Relaxed structures: Hf2Nb2In

In Hf2Nb2In, a fraction x of the In atoms was replaced by Zn. Every composition used one cell of 10 atoms with 2 of these sites, and the atoms and the lattice relaxed.

Hf2Nb2In (I4/mmm), relaxed in PBEsol (our DFT code):
{"group": "I4/mmm", "cell": {"a": 3.379, "c": 17.246}, "sites": [["Hf", "4e", 0, 0, 0.3909], ["In", "2a", 0, 0, 0], ["Nb", "4e", 0, 0, 0.2068]]}

Hf2Nb2In (I4/mmm), relaxed in BEEF-vdW (VASP):
{"group": "I4/mmm", "cell": {"a": 3.428, "c": 17.478}, "sites": [["Hf", "4e", 0, 0, 0.3901], ["In", "2a", 0, 0, 0], ["Nb", "4e", 0, 0, 0.2068]]}

Hf2Nb2In (I4/mmm), relaxed in r2SCAN (our DFT code):
{"group": "I4/mmm", "cell": {"a": 3.424, "c": 17.28}, "sites": [["Hf", "4e", 0, 0, 0.3911], ["In", "2a", 0, 0, 0], ["Nb", "4e", 0, 0, 0.2067]]}

Hf2Nb2In (I4/mmm), relaxed in HSE12+SOC (our DFT code):
{"group": "I4/mmm", "cell": {"a": 3.443, "c": 17.158}, "sites": [["Hf", "4e", 0, 0, 0.3904], ["In", "2a", 0, 0, 0], ["Nb", "4e", 0, 0, 0.2072]]}

Hf2Nb2In (I4/mmm), relaxed in rev-vdW-DF2 (CP2K):
{"group": "I4/mmm", "cell": {"a": 3.418, "c": 17.372}, "sites": [["Hf", "4e", 0, 0, 0.3907], ["In", "2a", 0, 0, 0], ["Nb", "4e", 0, 0, 0.2065]]}

Hf4Nb4ZnIn (Cmmm), relaxed in BEEF-vdW (VASP):
{"group": "Cmmm", "cell": {"a": 4.801, "b": 17.25, "c": 4.799}, "sites": [["Hf", "4i", 0, 0.3945, 0], ["Hf", "4j", 0, 0.1052, 0.5], ["In", "2c", 0, 0.5, 0.5], ["Nb", "4i", 0, 0.2064, 0], ["Nb", "4j", 0, 0.294, 0.5], ["Zn", "2a", 0, 0, 0]]}

Hf4Nb4ZnIn (Cmmm), relaxed in r2SCAN (our DFT code):
{"group": "Cmmm", "cell": {"a": 4.784, "b": 17.114, "c": 4.781}, "sites": [["Hf", "4i", 0, 0.3954, 0], ["Hf", "4j", 0, 0.1042, 0.5], ["In", "2c", 0, 0.5, 0.5], ["Nb", "4i", 0, 0.2064, 0], ["Nb", "4j", 0, 0.294, 0.5], ["Zn", "2a", 0, 0, 0]]}

Hf4Nb4ZnIn (Cmmm), relaxed in HSE12+SOC (our DFT code):
{"group": "Cmmm", "cell": {"a": 4.82, "b": 17.008, "c": 4.819}, "sites": [["Hf", "4i", 0, 0.3937, 0], ["Hf", "4j", 0, 0.1059, 0.5], ["In", "2c", 0, 0.5, 0.5], ["Nb", "4i", 0, 0.2071, 0], ["Nb", "4j", 0, 0.2931, 0.5], ["Zn", "2a", 0, 0, 0]]}

Hf4Nb4ZnIn (Cmmm), relaxed in HSE06 (our DFT code):
{"group": "Cmmm", "cell": {"a": 4.799, "b": 17.13, "c": 4.798}, "sites": [["Hf", "4i", 0, 0.3937, 0], ["Hf", "4j", 0, 0.1059, 0.5], ["In", "2c", 0, 0.5, 0.5], ["Nb", "4i", 0, 0.2072, 0], ["Nb", "4j", 0, 0.293, 0.5], ["Zn", "2a", 0, 0, 0]]}

Hf4Nb4ZnIn (Cmmm), relaxed in rev-vdW-DF2 (CP2K):
{"group": "Cmmm", "cell": {"a": 4.792, "b": 17.106, "c": 4.79}, "sites": [["Hf", "4i", 0, 0.395, 0], ["Hf", "4j", 0, 0.1048, 0.5], ["In", "2c", 0, 0.5, 0.5], ["Nb", "4i", 0, 0.2062, 0], ["Nb", "4j", 0, 0.2941, 0.5], ["Zn", "2a", 0, 0, 0]]}

Hf2Nb2Zn (I4/mmm), relaxed in PBEsol (our DFT code):
{"group": "I4/mmm", "cell": {"a": 3.324, "c": 16.529}, "sites": [["Hf", "4e", 0, 0, 0.4012], ["Nb", "4e", 0, 0, 0.205], ["Zn", "2a", 0, 0, 0]]}

Hf2Nb2Zn (started in I4/mmm), relaxed in BEEF-vdW (VASP):
{"group": "Fmmm", "cell": {"a": 4.762, "b": 4.762, "c": 16.812}, "sites": [["Hf", "8i", 0, 0, 0.4002], ["Nb", "8i", 0, 0, 0.205], ["Zn", "4a", 0, 0, 0]]}

Hf2Nb2Zn (I4/mmm), relaxed in HSE12+SOC (our DFT code):
{"group": "I4/mmm", "cell": {"a": 3.352, "c": 16.865}, "sites": [["Hf", "4e", 0, 0, 0.399], ["Nb", "4e", 0, 0, 0.206], ["Zn", "2a", 0, 0, 0]]}

Hf2Nb2Zn (I4/mmm), relaxed in HSE06 (our DFT code):
{"group": "I4/mmm", "cell": {"a": 3.354, "c": 16.865}, "sites": [["Hf", "4e", 0, 0, 0.399], ["Nb", "4e", 0, 0, 0.206], ["Zn", "2a", 0, 0, 0]]}
